Relaxed structures from a DFT study of these cases:
- tricarbonyl(trimethylenemethane)ruthenium adsorbed on a full inhibitor layer of butylphosphonic acid (bound by BuPO3H2 + OH* → PC4H10O3* + H2O; 3.4 per nm²) on amorphous TiO2 with 4.1 OH per nm²
- the reaction [C4H11O3P]* + Ru(tmm)(CO)3 → [C4H11O3P]Ru(tmm)(CO)2* + CO (Ru(tmm)(CO)3 = tricarbonyl(trimethylenemethane)ruthenium) at a full inhibitor layer of butylphosphonic acid (bound by BuPO3H2 + OH* → PC4H10O3* + H2O; 3.4 per nm²) on amorphous TiO2 with 4.1 OH per nm²
- the reaction Ru(tmm)(CO)3 → Ru(tmm)(CO)2* + CO (Ru(tmm)(CO)3 = tricarbonyl(trimethylenemethane)ruthenium) at a full inhibitor layer of butylphosphonic acid (bound by BuPO3H2 + OH* → PC4H10O3* + H2O; 3.4 per nm²) on amorphous TiO2 with 4.1 OH per nm²
- the reaction O-H* + Ru(tmm)(CO)3 → O-Ru(CO)3(tmm·H)* (Ru(tmm)(CO)3 = tricarbonyl(trimethylenemethane)ruthenium) at a full inhibitor layer of butylphosphonic acid (bound by BuPO3H2 + OH* → PC4H10O3* + H2O; 3.4 per nm²) on amorphous TiO2 with 4.1 OH per nm²
- tricarbonyl(trimethylenemethane)ruthenium adsorbed on a full inhibitor layer of butylphosphonic acid (bound by BuPO3H2 + OH* → PC4H10O3* + H2O; 3.4 per nm²), less one molecule per cell, on amorphous TiO2 with 4.1 OH per nm²
- the reaction [C4H10O3P]* + Ru(tmm)(CO)3 → [C4H10O3P]Ru(tmm)(CO)2* + CO (Ru(tmm)(CO)3 = tricarbonyl(trimethylenemethane)ruthenium) at a full inhibitor layer of butylphosphonic acid (bound by BuPO3H2 + OH* → PC4H10O3* + H2O; 3.4 per nm²), less one molecule per cell, on amorphous TiO2 with 4.1 OH per nm²
- the reaction O-H* + Ru(tmm)(CO)3 → O-Ru(CO)3(tmm·H)* (Ru(tmm)(CO)3 = tricarbonyl(trimethylenemethane)ruthenium) at a full inhibitor layer of butylphosphonic acid (bound by BuPO3H2 + OH* → PC4H10O3* + H2O; 3.4 per nm²), less one molecule per cell, on amorphous TiO2 with 4.1 OH per nm²
- the reaction Ru(tmm)(CO)3 → Ru(tmm)(CO)2* + CO (Ru(tmm)(CO)3 = tricarbonyl(trimethylenemethane)ruthenium) at a full inhibitor layer of butylphosphonic acid (bound by BuPO3H2 + OH* → PC4H10O3* + H2O; 3.4 per nm²), less one molecule per cell, on amorphous TiO2 with 4.1 OH per nm²

They can include metastable forms and reference structures, such as a clean host or a free molecule. Learned potentials proposed many of the starting structures, and made any amorphous part.

A slab (C22H48O85P4RuTi36), relaxed in r2SCAN+rVV10 with the first 47 atoms held:
196
Lattice="13 0 0 -6.5 11.2583 0 0 0 32.5" pbc="T T F"
O 7.145 3.862 6
O -3.152 5.491 6.403
O 4.19 3.112 6.476
O 3.922 0.177 6.751
Ti 8.773 4.061 6.781
O -2.293 8.465 6.923
O 9.6 2.466 7.042
Ti 5.65 3.967 7.07
Ti -2.344 6.75 7.476
Ti 3.905 1.723 7.724
O 5.365 5.664 7.66
Ti -2.189 10.043 7.885
O -0.652 6.258 7.987
Ti 9.406 1.253 8.396
O 8.118 4.448 8.43
O 4.618 8.38 8.356
O 4.009 11.092 8.418
O 5.609 2.754 8.466
O 7.615 0.843 8.588
O 2.293 1.978 8.579
O -0.467 9.516 8.633
O -3.709 9.711 8.83
Ti 5.281 6.845 9.042
O 4.681 0.531 9.054
O -3.212 6.684 9.059
O 7.301 7.459 9.077
O 1.489 4.777 9.332
O 6.505 10.214 9.358
Ti 4.756 9.804 9.48
Ti 6.247 1.338 9.596
Ti 8.244 5.801 9.605
Ti 0.101 5.889 9.558
Ti -5.105 9.102 9.731
O 9.809 2.031 9.945
O 3.756 6.204 9.909
Ti 1.299 1.832 10.098
Ti 0.307 9.35 10.187
O 2.165 9.78 10.227
O -0.526 1.768 10.281
O 6.402 5.481 10.282
O 0.693 7.411 10.531
Ti 2.87 4.807 10.566
O -1.097 5.112 10.661
O 4.293 3.589 10.766
O 5.373 8.192 10.752
O -0.17 11.157 10.923
O 1.778 0.325 10.963
O 6.783 2.571 11.086
O 8.878 5.012 11.144
Ti 10.989 1.417 11.197
O 1.807 3.088 11.341
O -1.355 8.972 11.335
O 4.385 10.725 11.26
Ti 5.809 4.257 11.438
O -4.467 8.797 11.446
Ti -2.464 4.944 11.806
Ti 2.684 10.113 11.946
O 10.679 3.058 12.137
O 1.985 5.529 12.105
O 8.797 0.704 12.162
O 4.708 5.607 12.327
Ti 1.525 7.308 12.28
Ti -2.897 8.588 12.265
O -2.524 6.779 12.439
Ti 5.102 7.534 12.387
O 3.141 8.157 12.352
O 0.949 9.327 12.415
Ti 2.184 0.095 12.749
Ti 7.464 1.797 12.663
Ti -0.717 10.351 12.715
O -2.676 10.525 12.809
O 6.846 7.053 12.942
O 11.919 1.198 13.094
Ti 1.909 3.404 13.215
O 6.285 3.908 13.356
O 5.515 9.066 13.428
O 6.281 0.714 13.485
O 2.258 1.666 13.58
O -2.125 4.816 13.732
O -5.529 10.42 13.695
Ti -1.423 3.023 13.827
O 0.386 6.843 13.754
O 0.296 3.685 13.93
H 0.255 5.891 13.91
O -3.756 8.227 14.003
Ti 7.341 8.444 13.962
Ti 5.335 10.855 14.024
O 8.333 2.594 14.12
O 3.539 10.601 14.131
O 3.249 4.092 14.242
Ti 4.781 4.998 14.151
O -0.899 9.243 14.217
Ti -2.974 6.458 14.329
O 4.45 6.79 14.496
O 8.537 5.551 14.923
H 7.189 0.309 15.004
Ti 7.436 4.165 15.055
O 1.6 8.679 15.197
O 10.737 2.564 15.316
Ti -0.211 8.033 15.363
O -1.785 6.993 15.489
O 7.951 0.3 15.615
O 6.817 8.012 15.642
O 5.88 4.892 15.678
O 12.3 0.04 15.768
Ti 9.074 1.884 15.767
Ti 2.667 9.899 15.824
Ti 5.144 7.465 16.059
O 4.229 8.963 16.204
O 8.129 3.177 16.523
O 0.563 6.2 16.517
H -2.199 4.902 16.653
O 10.103 0.524 16.845
H 2.101 6.289 16.82
O 3.107 6.309 16.976
P 11.656 0.476 17.139
O -0.342 8.848 17.082
O 0.579 3.763 17.155
H -0.011 2.911 17.316
H 8.668 6.1 17.437
P 0.005 5.152 17.479
O -0.798 1.771 17.644
C -1.769 5.047 17.644
O 1.974 9.725 17.636
O 5.248 6.823 17.893
H -2.133 7.165 17.915
H 6.182 9.752 17.95
H 4.257 4.004 18.199
H -1.939 4.112 18.187
P 0.65 9.215 18.219
C -2.405 6.221 18.391
P 3.876 6.314 18.352
H 4.504 9.862 18.446
C 5.43 10.434 18.36
C 9.076 6.105 18.453
H -0.628 11.175 18.453
H -4.309 8.208 18.795
H 8.805 5.139 18.896
O 0.571 5.569 18.91
C 4.041 4.685 19.028
H 0.612 6.603 18.999
O 0.922 8.013 19.128
C 8.452 7.241 19.25
C -0.097 10.538 19.166
H 8.069 0.641 19.284
H 7.366 7.149 19.278
H 2.288 7.635 19.284
H -2.006 6.245 19.409
O 3.261 7.257 19.39
H 3.072 4.404 19.457
H 6.121 4.778 19.584
H 0.354 0.154 19.651
H 1.014 2.388 19.725
C 5.865 10.955 19.727
H -1.394 2.912 19.77
H -0.847 10.077 19.817
C 7.412 0.103 19.976
H 11.695 0.494 20.06
C 5.156 4.65 20.084
H 5.202 2.502 20.186
H -4.175 7.256 20.277
H 6.522 9.026 20.421
H 2.427 9.889 20.403
H 6.853 0.864 20.529
C 1.08 2.702 20.761
C -1.278 3.27 20.786
H 5.041 5.489 20.777
C 5.888 9.847 20.773
C 5.147 3.351 20.878
H 4.881 9.427 20.878
C 1.762 10.56 20.956
Ru 0.361 4.807 21.083
H 9.737 0.864 21.266
H 1.988 2.44 21.289
H 10.812 3.49 21.333
H 4.19 3.265 21.401
H 7.259 3.329 21.377
C -0.126 2.848 21.51
H 1.117 9.916 21.563
C 1.965 5.527 21.742
C -0.69 6.261 21.661
C 9.092 0.206 21.856
C 6.29 3.291 21.882
H -5.584 10.72 22.039
O -1.342 7.103 22.101
C 6.391 10.349 22.12
O 2.92 5.871 22.29
H 8.452 0.842 22.472
H 6.257 2.374 22.472
H 3.231 10.885 22.523
H 5.775 11.175 22.484
H 6.241 4.135 22.574
C 0.051 3.523 22.774
H 6.377 9.56 22.873
H 0.947 3.318 23.348
H -0.83 3.756 23.36
